Relaxed structures: Ia-3 In2O3(110) on P-3m1 SrMg2As2(10-11)

1 cell of In2O3(110) on 2 of SrMg2As2(10-11), with [1-11] along [2-1-1-3]; the film is strained by +4.8% and −4.1% in the plane and −0.2% along its normal. The learned potential PET-MAD placed the film on the substrate, for up to three pairs of terminations. DFT then relaxed up to 6 Å on each side of the interface, with the rest of the substrate held and the rest of the film rigid, and the same atoms of each slab alone.

The interface (24 As, 48 In, 24 Mg, 72 O and 12 Sr atoms), relaxed in r2SCAN+rVV10:
180
Lattice="2.201 8.3142 0 -8.804 0 0 0 0 53.76" pbc="T T F"
Mg -6.604 4.292 6.735
Mg -2.203 4.292 6.735
As -4.403 5.594 7.147
As -0.001 5.594 7.147
Sr -6.605 7.932 7.414
Sr -2.203 7.932 7.414
As -6.605 1.861 7.647
As -2.203 1.861 7.647
Mg -4.403 3.102 8.485
Mg -0.001 3.102 8.485
Mg -4.403 6.01 9.793
Mg -0.001 6.01 9.793
As -6.605 7.331 10.54
As -2.203 7.331 10.54
Sr -6.605 1.328 10.814
Sr -2.203 1.328 10.814
As -4.403 3.625 11.083
As -0.001 3.625 11.083
Mg -6.603 4.927 11.804
Mg -2.201 4.927 11.804
Mg -6.603 7.78 13.192
Mg -2.201 7.78 13.192
As -6.603 0.765 13.952
As -2.201 0.765 13.952
Sr -4.402 3.07 14.192
Sr 0 3.07 14.192
As -6.603 5.376 14.432
As -2.201 5.376 14.432
Mg -4.402 6.675 15.192
Mg 0 6.675 15.192
Mg -6.603 1.213 16.58
Mg -2.201 1.213 16.58
As -4.402 2.513 17.34
As 0 2.513 17.34
Sr -6.603 4.818 17.58
Sr -2.201 4.818 17.58
As -4.402 7.124 17.82
As 0 7.124 17.82
Mg -4.402 0.109 18.58
Mg 0 0.109 18.58
Mg -4.402 2.961 19.968
Mg 0 2.961 19.968
As -6.612 4.227 20.681
As -2.196 4.265 20.726
Sr -4.366 6.607 20.877
Sr -0.037 6.587 20.989
As -4.366 0.555 21.2
As -0.011 0.595 21.273
Mg -6.509 1.779 22.005
Mg -2.262 1.893 22.015
Mg -6.517 4.786 23.177
Mg -2.345 4.696 23.367
As -4.413 6.239 23.831
As 0.018 5.936 24.125
Sr 2.085 8.27 24.339
As -6.345 2.406 24.658
As -2.25 2.358 24.75
Mg 0.146 3.423 25.098
Sr -2.264 7.858 25.19
Mg -5.194 4.824 25.726
O -6.294 5.968 26.836
O -0.01 3.93 26.95
In -2.239 4.022 26.905
In 0.335 6.052 26.994
O -6.143 0.026 27.058
In -5.385 2.039 27.149
O -1.882 6.168 27.21
O -4.35 3.979 27.266
O 0.802 8.126 27.293
In -5.91 7.952 27.598
O -4.064 0.961 28.544
In -5.676 4.917 28.746
O -1.864 3.118 28.777
In -2.867 7.335 28.775
O -6.343 2.835 28.866
In 0.337 3.265 28.954
In -1.981 0.96 29.057
O 0.255 1.149 29.077
O 1.025 5.335 29.093
O -4.99 6.849 29.182
O -1.974 6.107 30.292
In -4.966 2.062 30.43
O -4.548 4.22 30.423
O 0.917 7.869 30.604
O -5.706 0.143 30.711
In -2.429 3.994 30.695
In -5.695 8.185 30.726
In 0.142 5.948 30.937
O -2.878 1.862 30.986
O -0.313 3.787 31.002
In -2.859 7.018 32.212
O 0.206 1.141 32.272
O -5.873 2.699 32.284
O -5.089 6.886 32.353
In -1.916 0.65 32.468
In -5.215 4.773 32.459
O -3.009 4.875 32.634
O -7.335 5.201 32.569
In 0.8 3.118 32.712
O -0.77 7.064 32.657
O -2.988 1.822 33.921
O -3.285 8.156 33.979
In -5.52 8.285 34.005
O -0.522 4.102 34.178
In -5.165 1.937 34.254
In 0.336 6.093 34.254
O 1.196 8.084 34.33
In -2.611 3.903 34.503
O -4.846 4.032 34.53
O -7.341 2.053 34.588
In -2.326 0.755 35.795
O -7.362 5.124 35.85
O -0.795 6.988 35.938
O -5.119 7.313 35.873
In 0.387 3.223 36.04
In -2.915 7.414 36.049
O -4.457 1.175 36.223
O -1.734 2.73 36.237
O -3.04 5.301 36.155
In -5.272 5.17 36.297
O -7.475 1.964 37.5
O -1.245 0.092 37.551
In 0.52 6.252 37.578
O -4.583 3.705 37.77
In -2.414 4.015 37.836
In -5.716 8.174 37.836
O -0.245 4.324 37.902
In -5.349 1.778 38.094
O -3.585 7.939 38.122
O -6.156 6.068 38.172
In 0.442 2.86 39.377
O -3.095 5.298 39.437
O -0.37 6.856 39.449
O -1.788 2.729 39.518
In -1.913 0.616 39.624
In -5.218 4.807 39.633
O -4.033 1.044 39.734
O -8.512 0.718 39.799
O -6.273 2.907 39.822
In -2.501 7.276 39.877
O 0.016 3.999 41.144
O -6.29 5.979 41.086
In -2.218 4.128 41.169
O -3.824 8.259 41.343
In -5.167 1.936 41.419
In 0.338 6.094 41.419
O -4.307 3.927 41.495
In -5.912 8.06 41.668
O 0.657 8.189 41.695
O -1.838 6.21 41.753
In -5.65 4.918 42.92
O -4.041 0.96 43.008
O -1.832 3.124 43.015
O -6.323 2.814 43.069
In 0.378 3.245 43.161
In -2.916 7.375 43.196
In -1.956 1.002 43.441
O 0.26 1.126 43.386
O 1.039 5.32 43.387
O -5.04 6.892 43.403
O -4.517 4.201 44.567
O -1.894 6.115 44.641
In -4.98 2.079 44.716
O 0.972 7.811 44.921
O -5.733 0.169 45.045
In -2.427 4.013 44.993
In -5.678 8.139 45.108
O -0.322 3.751 45.202
In 0.18 5.905 45.327
O -2.863 1.906 45.36
In -2.855 6.901 46.466
In -1.914 0.582 46.645
O -5.81 2.721 46.588
In -5.192 4.782 46.577
O -4.96 6.857 46.628
In -7.851 3.027 46.692
O 0.06 1.182 46.795
O -7.33 5.046 46.807
O -3.076 4.8 46.895
O -0.9 7.306 47.047

The strained slab of Ia-3 In2O3(110) alone (48 In and 72 O atoms), relaxed in r2SCAN+rVV10:
120
Lattice="2.201 8.3142 0 -8.804 0 0 0 0 33.6" pbc="T T F"
O -0.177 4.037 6.742
O -6.383 6.01 6.687
O -6.226 0.257 6.815
O -4.238 3.763 6.86
In -2.238 4.218 7.003
In -5.202 1.961 7.099
In 0.336 6.086 7.131
O -1.845 6.232 7.262
In -5.956 7.995 7.301
O 0.718 8.157 7.255
In -5.61 4.932 8.378
O -4.047 0.947 8.544
O -6.304 2.894 8.636
O -1.86 3.093 8.707
In -2.895 7.39 8.666
In 0.357 3.26 8.767
O 0.278 1.159 8.923
O -4.963 6.88 8.93
In -1.953 0.952 9.006
O 1.071 5.289 9.021
O -4.541 4.244 10.211
O -1.978 6.121 10.195
In -4.976 2.1 10.308
O 0.942 7.845 10.497
O -5.734 0.171 10.592
In -2.423 3.998 10.602
In -5.691 8.17 10.556
In 0.143 5.927 10.829
O -2.886 1.87 10.898
O -0.305 3.774 10.869
O 0.21 1.143 12.143
In -2.856 7.019 12.082
O -5.869 2.701 12.155
O -5.086 6.888 12.223
In -1.913 0.652 12.338
In -5.211 4.775 12.33
O -7.331 5.203 12.44
O -3.006 4.877 12.504
O -0.767 7.066 12.528
In 0.803 3.12 12.583
O -2.985 1.824 13.792
O -3.282 8.158 13.85
In -5.516 8.287 13.875
O -0.519 4.104 14.049
In -5.161 1.938 14.124
In 0.339 6.095 14.124
O 1.199 8.086 14.201
In -2.607 3.905 14.373
O -4.842 4.034 14.4
O -7.338 2.055 14.459
In -2.323 0.757 15.666
O -7.358 5.126 15.72
O -5.116 7.315 15.743
O -0.791 6.99 15.808
In 0.391 3.225 15.91
In -2.911 7.416 15.92
O -3.037 5.303 16.025
O -4.454 1.177 16.093
O -1.73 2.732 16.108
In -5.269 5.172 16.167
O -1.242 0.094 17.421
O -7.472 1.966 17.371
In 0.523 6.253 17.448
O -4.58 3.707 17.641
In -2.411 4.017 17.707
In -5.713 8.175 17.706
O -0.241 4.326 17.772
In -5.345 1.78 17.965
O -6.153 6.069 18.042
O -3.582 7.94 17.993
In 0.446 2.862 19.247
O -3.092 5.3 19.308
O -0.367 6.858 19.32
O -1.784 2.731 19.388
In -1.91 0.618 19.495
In -5.215 4.809 19.503
O -4.03 1.046 19.605
O -8.508 0.72 19.669
O -6.269 2.908 19.693
In -2.498 7.277 19.748
O 0.02 4.001 21.015
In -2.215 4.13 21.04
O -6.286 5.981 20.957
O -3.821 8.261 21.214
In -5.164 1.938 21.289
In 0.341 6.096 21.289
O -4.303 3.929 21.366
In -5.909 8.062 21.538
O -1.835 6.212 21.624
O 0.66 8.191 21.565
In -5.646 4.92 22.79
O -4.037 0.962 22.878
O -6.319 2.816 22.94
O -1.829 3.126 22.885
In 0.381 3.247 23.031
In -2.913 7.377 23.066
In -1.953 1.004 23.311
O 0.264 1.128 23.256
O 1.042 5.322 23.258
O -5.036 6.894 23.274
O -4.513 4.203 24.438
O -1.891 6.117 24.512
In -4.977 2.081 24.587
O 0.975 7.813 24.792
O -5.729 0.171 24.916
In -2.424 4.015 24.864
In -5.675 8.141 24.978
O -0.319 3.753 25.073
O -2.86 1.908 25.23
In 0.184 5.907 25.198
In -2.851 6.903 26.337
In -5.189 4.784 26.447
In -1.911 0.584 26.516
O -5.807 2.723 26.458
O -4.957 6.859 26.499
In -7.848 3.028 26.562
O 0.064 1.183 26.665
O -7.327 5.048 26.678
O -3.073 4.802 26.766
O -0.896 7.308 26.917

The interface (24 As, 48 In, 24 Mg, 72 O and 12 Sr atoms), relaxed in r2SCAN+rVV10:
180
Lattice="2.201 8.3142 0 -8.804 0 0 0 0 53.76" pbc="T T F"
Mg -6.604 4.292 6.774
Mg -2.203 4.292 6.774
As -4.403 5.594 7.186
As -0.001 5.594 7.186
Sr -6.605 7.932 7.453
Sr -2.203 7.932 7.453
As -6.605 1.861 7.686
As -2.203 1.861 7.686
Mg -4.403 3.102 8.524
Mg -0.001 3.102 8.524
Mg -4.403 6.01 9.832
Mg -0.001 6.01 9.832
As -6.605 7.331 10.579
As -2.203 7.331 10.579
Sr -6.605 1.328 10.853
Sr -2.203 1.328 10.853
As -4.403 3.625 11.122
As -0.001 3.625 11.122
Mg -6.603 4.927 11.843
Mg -2.201 4.927 11.843
Mg -6.603 7.78 13.231
Mg -2.201 7.78 13.231
As -6.603 0.765 13.991
As -2.201 0.765 13.991
Sr -4.402 3.07 14.231
Sr 0 3.07 14.231
As -6.603 5.376 14.472
As -2.201 5.376 14.472
Mg -4.402 6.675 15.231
Mg 0 6.675 15.231
Mg -6.603 1.213 16.619
Mg -2.201 1.213 16.619
As -4.402 2.513 17.379
As 0 2.513 17.379
Sr -6.603 4.818 17.619
Sr -2.201 4.818 17.619
As -4.402 7.124 17.859
As 0 7.124 17.859
Mg -4.402 0.109 18.619
Mg 0 0.109 18.619
Mg -4.402 2.961 20.007
Mg 0 2.961 20.007
As -2.203 4.245 20.701
As -6.618 4.294 20.777
Sr -4.395 6.562 21.011
Sr -0.01 6.599 21.008
As 0.035 0.513 21.245
As -4.402 0.563 21.283
Mg -6.615 1.854 21.895
Mg -2.136 1.791 21.999
Mg -2.122 4.675 23.251
Mg -6.756 4.757 23.444
As -4.372 5.83 24.192
As -0.137 6.149 24.157
As -6.605 2.392 24.464
Sr -4.527 0.022 24.634
As -1.962 2.238 24.563
Sr -6.462 8.152 24.746
Mg -4.235 3.266 25.09
Mg -0.616 4.12 25.705
In -3.763 5.522 26.803
O -7.778 0.989 26.9
O 1.257 7.17 26.897
In -6.595 2.819 27.022
O -3.004 7.492 26.983
O -4.464 3.488 27.061
O -1.642 4.956 27.175
In -0.876 6.994 27.157
O -3.052 0.77 27.265
In -0.969 0.961 27.492
O -7.56 4.187 28.308
O -4.884 6.073 28.513
In -4.467 8.223 28.489
In -3.758 2.165 28.704
O -5.921 1.857 28.832
O -1.611 2.508 28.818
In -7 6.285 28.788
In -0.821 4.393 29.134
O -0.315 6.48 29.189
O 0.007 0.071 29.263
In -6.587 3.285 30.333
O -3.093 0.887 30.403
O -4.371 3.432 30.435
O -3.601 7.631 30.405
In -0.965 1.356 30.644
In -4.245 5.551 30.595
O -2.144 5.133 30.736
O -6.451 5.412 30.741
O 0.143 3.271 30.79
In -1.467 7.228 30.857
O -8.671 0.189 32.048
In -3.938 2.04 32.131
O -6.173 2.168 32.105
O -0.132 6.223 32.305
In -6.494 0.074 32.38
In -0.99 4.231 32.38
O -1.85 2.241 32.457
In -6.848 6.422 32.629
O -4.612 6.293 32.656
O -2.117 8.271 32.715
In -0.529 1.256 33.922
O -4.339 3.012 33.999
O -2.096 5.2 33.976
O 0.141 3.337 34.064
In -6.544 2.91 34.176
In -1.042 7.102 34.166
O -7.202 0.836 34.349
O -6.418 5.024 34.281
In -4.186 5.154 34.423
O 1.079 7.595 34.364
O -4.184 0.046 35.627
O -1.61 1.919 35.677
In -1.174 4.073 35.704
O -4.875 6.619 35.897
In -3.742 2.151 35.962
O -0.41 6.001 36.028
In -7.044 6.31 35.963
In -6.311 0.232 36.221
O -5.873 2.386 36.249
O -3.302 4.257 36.298
In -1.097 7.464 37.503
O -0.284 3.469 37.576
O -6.363 5.026 37.564
O 1.133 7.596 37.644
In -0.942 1.395 37.751
In -4.24 5.518 37.759
O -7.626 0.967 37.861
O -3.147 1.293 37.925
O -3.186 7.418 37.949
In -6.957 3.049 38.004
O -3.168 4.346 39.213
In 1.564 6.197 39.296
O -0.671 6.325 39.27
In -6.492 0.074 39.545
O -5.634 2.065 39.47
In -0.992 4.231 39.545
O -5.152 6.398 39.622
O -1.311 2.136 39.821
In -3.546 2.264 39.794
O -7.62 4.114 39.88
O -7.599 1.043 41.142
In -3.83 5.413 41.087
O 1.164 7.169 41.164
O -3.161 7.494 41.229
In -6.544 2.945 41.331
In -1.041 7.068 41.341
O -3.116 0.867 41.446
O -4.423 3.437 41.529
O -1.699 4.993 41.514
In -0.884 0.997 41.588
O -7.516 4.162 42.774
O -4.938 6.068 42.804
In -4.491 8.219 42.837
In -3.721 2.147 43.113
O -1.562 2.463 43.08
In -7.056 6.288 43.064
O -5.892 1.821 43.177
In -0.804 4.392 43.36
O -0.007 0.096 43.481
O -0.367 6.534 43.456
O -3.559 7.581 44.647
O -2.99 0.857 44.74
In -6.586 3.243 44.666
O -4.356 3.45 44.748
In -4.273 5.552 44.903
In -0.923 1.367 45.008
O -2.132 5.188 45.029
O -6.489 5.383 44.961
O 0.128 3.235 45.124
In -1.438 7.224 45.288
O -8.674 0.224 46.432
In -3.985 1.977 46.375
O -6.11 2.148 46.433
In -6.495 0.068 46.535
In -1.027 4.254 46.579
In -6.869 6.518 46.663
O -2.042 2.54 46.847
O -0.073 6.061 46.806
O -4.808 6.325 46.93
O -2.212 8.304 46.986

The strained slab of Ia-3 In2O3(110) alone (48 In and 72 O atoms), relaxed in r2SCAN+rVV10:
120
Lattice="2.201 8.3142 0 -8.804 0 0 0 0 33.6" pbc="T T F"
O -7.72 1.267 6.688
O 1.108 7.073 6.84
O -4.555 3.456 6.934
O -3.138 7.315 6.927
In -3.662 5.295 7.037
O -2.975 0.809 7.115
In -6.524 2.849 7.096
O -1.629 4.994 7.158
In -1.005 7.053 7.151
In -0.867 0.854 7.274
O -7.477 4.172 8.372
In -4.437 8.175 8.398
O -4.937 6.016 8.523
In -3.687 2.097 8.626
O -1.539 2.436 8.688
In -7.042 6.28 8.736
O -5.846 1.769 8.807
In -0.791 4.348 9.018
O -8.709 0.07 9.094
O -0.328 6.473 9.163
O -3.054 0.849 10.331
In -6.57 3.273 10.289
O -4.352 3.397 10.344
O -3.583 7.594 10.34
In -0.929 1.332 10.534
In -4.239 5.518 10.565
O 0.151 3.233 10.723
O -2.138 5.082 10.663
O -6.448 5.395 10.714
In -1.464 7.189 10.807
O -8.658 0.164 11.977
O -6.16 2.144 12.036
In -3.926 2.015 12.061
O -0.119 6.198 12.235
In -6.482 0.05 12.31
In -0.977 4.207 12.31
O -1.837 2.216 12.387
O -4.6 6.269 12.586
In -6.835 6.397 12.559
O -2.105 8.247 12.645
In -0.516 1.231 13.852
O -4.326 2.987 13.929
O -2.084 5.176 13.906
O 0.153 3.312 13.994
In -6.531 2.886 14.106
In -1.029 7.077 14.096
O -6.405 5 14.211
O -7.189 0.811 14.28
O 1.092 7.57 14.294
In -4.173 5.13 14.353
O -4.171 0.022 15.557
O -1.597 1.894 15.607
In -1.162 4.049 15.634
O -4.863 6.595 15.827
In -3.729 2.127 15.892
In -7.031 6.285 15.893
O -0.397 5.976 15.958
In -6.298 0.208 16.151
O -5.861 2.362 16.179
O -3.29 4.233 16.228
In -1.084 7.44 17.433
O -0.271 3.445 17.506
O -6.351 5.002 17.494
O 1.146 7.571 17.574
In -0.929 1.37 17.681
In -4.228 5.494 17.689
O -7.613 0.942 17.791
O -3.135 1.268 17.855
In -6.944 3.025 17.933
O -3.173 7.394 17.878
O -3.156 4.322 19.142
In 1.577 6.172 19.226
O -0.658 6.301 19.201
O -5.622 2.041 19.4
In -6.48 0.05 19.475
In -0.979 4.207 19.475
O -5.139 6.373 19.552
In -3.534 2.24 19.724
O -1.298 2.112 19.751
O -7.607 4.09 19.81
In -3.818 5.388 21.017
O -7.586 1.019 21.071
O 1.176 7.144 21.094
O -3.148 7.469 21.159
In -6.532 2.92 21.261
In -1.029 7.043 21.271
O -3.104 0.843 21.376
O -1.687 4.968 21.444
In -0.872 0.973 21.518
O -4.411 3.413 21.459
O -7.503 4.137 22.704
O -4.925 6.044 22.734
In -4.479 8.194 22.767
In -3.708 2.122 23.043
O -1.55 2.439 23.01
In -7.043 6.264 22.994
O -5.879 1.796 23.107
In -0.792 4.368 23.29
O 0.005 0.072 23.411
O -0.355 6.509 23.386
In -6.573 3.219 24.596
O -3.547 7.556 24.577
O -2.977 0.832 24.67
O -4.343 3.425 24.678
In -4.26 5.528 24.833
In -0.91 1.343 24.938
O -6.477 5.359 24.891
O -2.119 5.163 24.959
O 0.14 3.211 25.054
In -1.426 7.199 25.218
In -3.973 1.953 26.305
O -8.661 0.199 26.362
O -6.097 2.124 26.363
In -6.483 0.043 26.465
In -1.014 4.23 26.509
In -6.856 6.493 26.593
O -0.061 6.036 26.736
O -2.029 2.515 26.777
O -4.796 6.301 26.86
O -2.199 8.279 26.916
